Relaxed structures: I4/mmm In(110) on P4/mbm Hf3Si2(100)

9 cells of In(110) on 4 of Hf3Si2(100), with [1-1-1] along [01-2]; the film is strained by +2.9% and −0.4% in the plane and −2.2% along its normal. The learned potential PET-MAD placed the film on the substrate, for up to three pairs of terminations. DFT then relaxed up to 6 Å on each side of the interface, with the rest of the substrate held and the rest of the film rigid, and the same atoms of each slab alone.

The interface (Hf48In45Si32), relaxed in r2SCAN+rVV10:
125
Lattice="7.2888 6.9865 0 -7.2888 6.9865 0 0 0 38.4" pbc="T T F"
Si 0.001 2.727 7.322
Si -3.643 9.714 7.322
Si 0.001 9.714 7.322
Si 3.645 9.714 7.322
Hf -1.823 4.595 7.727
Hf 1.821 4.596 7.727
Hf -1.823 11.582 7.727
Hf 1.821 11.582 7.727
Hf -5.468 8.229 8.639
Hf -1.823 8.229 8.639
Hf 1.821 8.229 8.639
Hf 5.466 8.229 8.639
Si -3.645 6.122 8.973
Si 0 6.122 8.973
Si 3.644 6.122 8.973
Si 0 13.109 8.973
Hf -3.646 3.494 9.924
Hf -0.002 3.494 9.924
Hf 3.642 3.494 9.924
Hf -0.002 10.48 9.924
Si 0 0.864 10.716
Si -3.644 7.851 10.716
Si 0 7.851 10.716
Si 3.644 7.851 10.716
Hf -5.467 5.783 11.082
Hf -1.823 5.783 11.082
Hf 1.822 5.783 11.082
Hf 5.466 5.783 11.082
Hf -1.822 2.263 12.161
Hf 1.822 2.263 12.161
Hf -1.822 9.25 12.161
Hf 1.822 9.25 12.161
Si -3.644 4.357 12.497
Si 0 4.357 12.497
Si 3.644 4.357 12.497
Si 0 11.344 12.497
Hf 0 0 13.361
Hf -3.644 6.986 13.361
Hf 0 6.986 13.361
Hf 3.644 6.987 13.361
Si 0 2.629 14.225
Si -3.644 9.615 14.225
Si 0 9.615 14.225
Si 3.644 9.615 14.225
Hf -1.822 4.703 14.571
Hf 1.822 4.704 14.571
Hf -1.822 11.69 14.571
Hf 1.822 11.69 14.571
Hf -5.466 8.204 15.667
Hf -1.823 8.198 15.659
Hf 1.825 8.2 15.663
Hf 5.468 8.203 15.663
Si -3.647 6.124 15.988
Si 0 6.118 15.982
Si 3.648 6.122 15.984
Si 0.002 13.112 15.991
Hf -0.003 3.484 16.848
Hf -0.003 10.471 16.846
Hf 3.641 10.474 16.85
Hf -3.634 10.469 16.852
Si 0 7.847 17.741
Si -0.006 0.878 17.763
Si -3.634 7.856 17.76
Si 3.65 7.857 17.753
Hf -1.822 5.782 18.048
Hf 1.83 5.799 18.041
Hf -5.468 5.809 18.063
Hf 5.466 5.792 18.057
Hf 1.819 9.257 19.146
Hf -1.834 2.277 19.189
Hf 1.834 2.267 19.183
Hf -1.8 9.249 19.168
Si -3.668 4.349 19.382
Si 0.027 4.345 19.371
Si 3.65 4.342 19.385
Si 0.02 11.332 19.375
Hf 0.007 6.958 20.334
Hf -3.619 6.97 20.367
Hf 3.666 6.964 20.361
Hf 7.238 6.988 20.375
In -1.819 4.762 21.329
In -1.756 11.715 21.317
In 1.842 4.907 21.388
In 1.784 11.939 21.404
In 0.146 2.528 21.846
In -3.639 9.493 21.804
In 3.471 9.53 21.792
In 0.257 9.418 21.863
In 5.397 7.325 22.924
In -1.731 7.383 22.898
In 2.112 7.241 23.573
In -6.348 7.027 23.727
In -0.063 5.206 24.145
In -3.825 5.654 24.087
In 4.351 4.843 24.178
In 2.058 2.916 24.285
In -2.28 3.063 24.344
In 0.199 10.512 24.574
In 0.238 3.459 26.695
In -2.192 5.788 26.695
In 2.667 5.788 26.695
In -4.622 8.117 26.695
In 0.238 8.117 26.695
In 5.097 8.117 26.695
In -2.192 10.446 26.695
In 2.667 10.446 26.695
In 0.238 12.774 26.695
In 0.237 1.125 28.978
In -2.192 3.453 28.978
In 2.667 3.453 28.978
In -4.622 5.782 28.978
In 0.237 5.782 28.978
In 5.096 5.782 28.978
In -2.192 8.111 28.978
In 2.667 8.111 28.978
In 0.237 10.44 28.978
In 0.237 3.457 31.285
In -2.193 5.786 31.285
In 2.666 5.786 31.285
In -4.622 8.115 31.285
In 0.237 8.115 31.285
In 5.096 8.115 31.285
In -2.193 10.443 31.285
In 2.666 10.443 31.285
In 0.237 12.772 31.285

The strained slab of I4/mmm In(110) alone (In45), relaxed in r2SCAN+rVV10:
45
Lattice="7.2888 6.9865 0 -7.2888 6.9865 0 0 0 22.4" pbc="T T F"
In 0.324 3.185 6.377
In -2.105 5.513 6.377
In 2.754 5.513 6.377
In -4.535 7.842 6.377
In 0.324 7.842 6.377
In 5.183 7.842 6.377
In -2.105 10.171 6.377
In 2.754 10.171 6.377
In 0.324 12.5 6.377
In 0.325 0.856 8.816
In -2.104 3.185 8.816
In 2.755 3.185 8.816
In -4.534 5.513 8.816
In 0.325 5.513 8.816
In 5.184 5.513 8.816
In -2.104 7.842 8.816
In 2.755 7.842 8.816
In 0.325 10.171 8.816
In 0.327 3.184 11.2
In -2.103 5.513 11.2
In 2.756 5.513 11.2
In -4.533 7.842 11.2
In 0.327 7.842 11.2
In 5.186 7.842 11.2
In -2.103 10.17 11.2
In 2.756 10.171 11.2
In 0.327 12.499 11.2
In 0.326 0.849 13.482
In -2.103 3.178 13.482
In 2.756 3.178 13.482
In -4.533 5.507 13.482
In 0.326 5.507 13.482
In 5.185 5.507 13.482
In -2.103 7.836 13.482
In 2.756 7.836 13.482
In 0.326 10.164 13.482
In 0.326 3.182 15.789
In -2.104 5.511 15.789
In 2.755 5.511 15.789
In -4.533 7.839 15.789
In 0.326 7.839 15.789
In 5.185 7.839 15.789
In -2.104 10.168 15.789
In 2.755 10.168 15.789
In 0.326 12.497 15.789

The interface (Hf48In45Si32), relaxed in r2SCAN+rVV10:
125
Lattice="7.2888 6.9865 0 -7.2888 6.9865 0 0 0 38.4" pbc="T T F"
Hf -5.47 8.17 7.361
Hf -1.825 8.17 7.361
Hf 1.819 8.17 7.361
Hf 5.463 8.17 7.361
Si -3.647 6.174 7.601
Si -0.002 6.174 7.601
Si 3.642 6.174 7.601
Si -0.002 13.161 7.601
Hf -0.003 3.489 8.367
Hf -3.647 10.475 8.367
Hf -0.003 10.475 8.367
Hf 3.641 10.475 8.367
Si -0.002 0.877 9.317
Si -3.646 7.863 9.317
Si -0.002 7.863 9.317
Si 3.642 7.864 9.317
Hf -5.468 5.804 9.671
Hf -1.823 5.804 9.671
Hf 1.821 5.804 9.671
Hf 5.465 5.804 9.671
Hf -1.823 2.3 10.684
Hf 1.821 2.3 10.684
Hf -1.823 9.287 10.684
Hf 1.821 9.287 10.684
Si -3.645 4.351 11.044
Si -0.001 4.351 11.044
Si 3.644 4.351 11.044
Si -0.001 11.338 11.044
Hf -3.648 6.985 11.925
Hf -0.004 6.985 11.925
Hf 3.641 6.985 11.925
Hf 7.285 6.985 11.925
Si 0 2.629 12.766
Si -3.644 9.615 12.766
Si 0 9.615 12.766
Si 3.644 9.615 12.766
Hf -1.822 4.703 13.113
Hf 1.822 4.704 13.113
Hf -1.822 11.69 13.113
Hf 1.822 11.69 13.113
Hf -5.467 8.197 14.185
Hf -1.822 8.197 14.185
Hf 1.822 8.197 14.185
Hf 5.467 8.197 14.185
Si -3.644 6.122 14.531
Si 0 6.122 14.531
Si 3.644 6.122 14.531
Si 0 13.109 14.531
Hf -3.646 3.498 15.393
Hf -0.008 3.491 15.39
Hf -3.639 10.477 15.39
Hf 0 10.484 15.392
Si -0.012 0.849 16.274
Si -3.637 7.835 16.273
Si -0.008 7.844 16.262
Si 3.651 7.844 16.264
Hf -5.469 5.79 16.638
Hf -1.823 5.79 16.605
Hf 1.822 5.799 16.615
Hf 5.464 5.789 16.604
Hf 1.819 2.294 17.618
Hf 1.821 9.298 17.626
Hf -1.829 2.301 17.67
Hf -1.818 9.283 17.669
Si -3.629 4.375 18.01
Si -0.006 4.379 17.977
Si 3.649 4.376 17.976
Si -0.021 11.356 18.008
Hf -3.586 6.947 18.945
Hf 0.017 6.983 18.899
Hf 3.633 6.983 18.908
Hf 7.209 6.948 18.95
Si 0.066 2.623 19.652
Si -3.717 9.603 19.651
Si 0.111 9.655 19.719
Si 3.53 9.664 19.715
Hf -1.771 4.633 20.024
Hf 1.823 4.654 19.963
Hf -1.874 11.598 20.025
Hf 1.812 11.726 20.01
In -1.791 8.262 21.037
In 5.423 8.306 21.054
In -5.478 7.827 21.157
In 3.319 6.442 21.888
In 0.377 6.484 21.869
In -3.452 5.694 22.203
In 1.872 9.758 22.226
In -0.256 12.71 22.213
In 0.299 3.428 22.413
In 3.317 3.378 22.419
In -0.967 9.819 23.644
In -2.661 2.809 23.727
In -0.129 1.006 24.143
In -1.048 5.51 24.224
In -3.48 7.964 24.164
In -5.491 5.276 24.348
In 4.605 5.457 24.292
In 1.798 7.668 24.348
In -0.614 3.079 26.489
In -3.043 5.408 26.489
In 1.816 5.408 26.489
In -5.473 7.737 26.489
In -0.614 7.737 26.489
In 4.245 7.737 26.489
In -3.043 10.065 26.489
In 1.816 10.065 26.489
In -0.614 12.394 26.489
In -0.614 0.744 28.772
In -3.043 3.073 28.772
In 1.816 3.073 28.772
In -5.473 5.402 28.772
In -0.614 5.402 28.772
In 4.245 5.402 28.772
In -3.043 7.731 28.772
In 1.816 7.731 28.772
In -0.614 10.059 28.772
In -0.615 3.077 31.078
In -3.044 5.405 31.078
In 1.815 5.405 31.078
In -5.474 7.734 31.078
In -0.615 7.734 31.078
In 4.245 7.734 31.078
In -3.044 10.063 31.078
In 1.815 10.063 31.078
In -0.615 12.392 31.078

The interface (Hf48In45Si32), relaxed in r2SCAN+rVV10:
125
Lattice="7.2888 6.9865 0 -7.2888 6.9865 0 0 0 38.4" pbc="T T F"
Hf -0.001 0.05 7.189
Hf -3.645 7.037 7.189
Hf -0.001 7.037 7.189
Hf 3.643 7.037 7.189
Si -0.001 2.673 7.937
Si -3.645 9.66 7.937
Si -0.001 9.66 7.937
Si 3.644 9.66 7.937
Hf -1.824 4.725 8.323
Hf 1.821 4.725 8.323
Hf -1.824 11.711 8.323
Hf 1.821 11.711 8.323
Hf -5.466 8.195 9.365
Hf -1.822 8.195 9.365
Hf 1.822 8.195 9.365
Hf 5.467 8.195 9.365
Si -3.644 6.121 9.713
Si 0 6.121 9.713
Si 3.645 6.121 9.713
Si 0 13.108 9.713
Hf -3.645 3.501 10.575
Hf -0.001 3.501 10.575
Hf 3.643 3.501 10.575
Hf -0.001 10.488 10.575
Si 0.001 0.863 11.444
Si -3.644 7.85 11.444
Si 0 7.85 11.444
Si 3.645 7.85 11.444
Hf -5.467 5.775 11.79
Hf -1.823 5.775 11.79
Hf 1.822 5.775 11.79
Hf 5.466 5.775 11.79
Hf -1.822 2.283 12.849
Hf 1.822 2.283 12.849
Hf -1.822 9.269 12.849
Hf 1.822 9.269 12.849
Si -3.644 4.357 13.195
Si 0 4.357 13.195
Si 3.644 4.357 13.195
Si 0 11.344 13.195
Hf 0 0 14.059
Hf -3.644 6.986 14.059
Hf 0 6.986 14.059
Hf 3.644 6.987 14.059
Si 0 2.629 14.923
Si -3.644 9.615 14.923
Si 0 9.615 14.923
Si 3.644 9.615 14.923
Hf -1.815 4.709 15.281
Hf 1.823 4.713 15.279
Hf -1.829 11.697 15.28
Hf 1.82 11.694 15.286
Hf -5.465 8.185 16.334
Hf -1.807 8.192 16.335
Hf 5.45 8.198 16.34
Hf 1.82 8.2 16.362
Si -3.631 6.095 16.693
Si 0.003 6.133 16.69
Si 3.643 6.138 16.691
Si -0.018 13.086 16.695
Hf 0.004 3.482 17.551
Hf -3.636 10.471 17.552
Hf -0.008 10.462 17.566
Hf 3.635 10.463 17.567
Si -0.018 0.871 18.331
Si -3.618 7.853 18.327
Si -0.027 7.847 18.434
Si 3.656 7.859 18.437
Hf -5.475 5.755 18.746
Hf 1.826 5.805 18.74
Hf -1.78 5.737 18.773
Hf 5.414 5.75 18.783
Hf 1.838 2.204 19.742
Hf -1.78 2.331 19.785
Hf -1.877 9.316 19.807
Hf 1.795 9.215 19.881
Si -3.657 4.244 20.135
Si 0.124 4.304 20.123
Si 3.516 4.294 20.145
Si 0.003 11.225 20.128
In -3.637 6.988 20.965
In 7.252 7.018 20.962
In 1.867 6.429 21.693
In -1.601 5.068 22.015
In -1.986 11.997 22.017
In 3.86 8.971 22.232
In -0.354 8.881 22.307
In 1.776 11.573 22.262
In 0.49 2.622 22.366
In -3.702 9.464 22.589
In 3.849 6.483 24.197
In -5.161 7.047 24.209
In -1.23 1.634 24.364
In 1.685 4.398 24.431
In -0.667 6.755 24.446
In -3.185 4.388 24.454
In 1.764 9.05 24.455
In -0.45 11.487 24.551
In 1.88 2.178 26.716
In -0.549 4.506 26.716
In 4.31 4.506 26.716
In -2.979 6.835 26.716
In 1.88 6.835 26.716
In 6.739 6.835 26.716
In -0.549 9.164 26.716
In 4.31 9.164 26.716
In 1.88 11.493 26.716
In -0.55 2.171 28.999
In -2.979 4.5 28.999
In 1.88 4.5 28.999
In -5.409 6.829 28.999
In -0.55 6.829 28.999
In 4.309 6.829 28.999
In -2.979 9.158 28.999
In 1.88 9.158 28.999
In -0.55 11.487 28.999
In 1.879 2.175 31.306
In -0.55 4.504 31.306
In 4.309 4.504 31.306
In -2.98 6.833 31.306
In 1.879 6.833 31.306
In 6.739 6.833 31.306
In -0.55 9.162 31.306
In 4.309 9.162 31.306
In 1.879 11.49 31.306
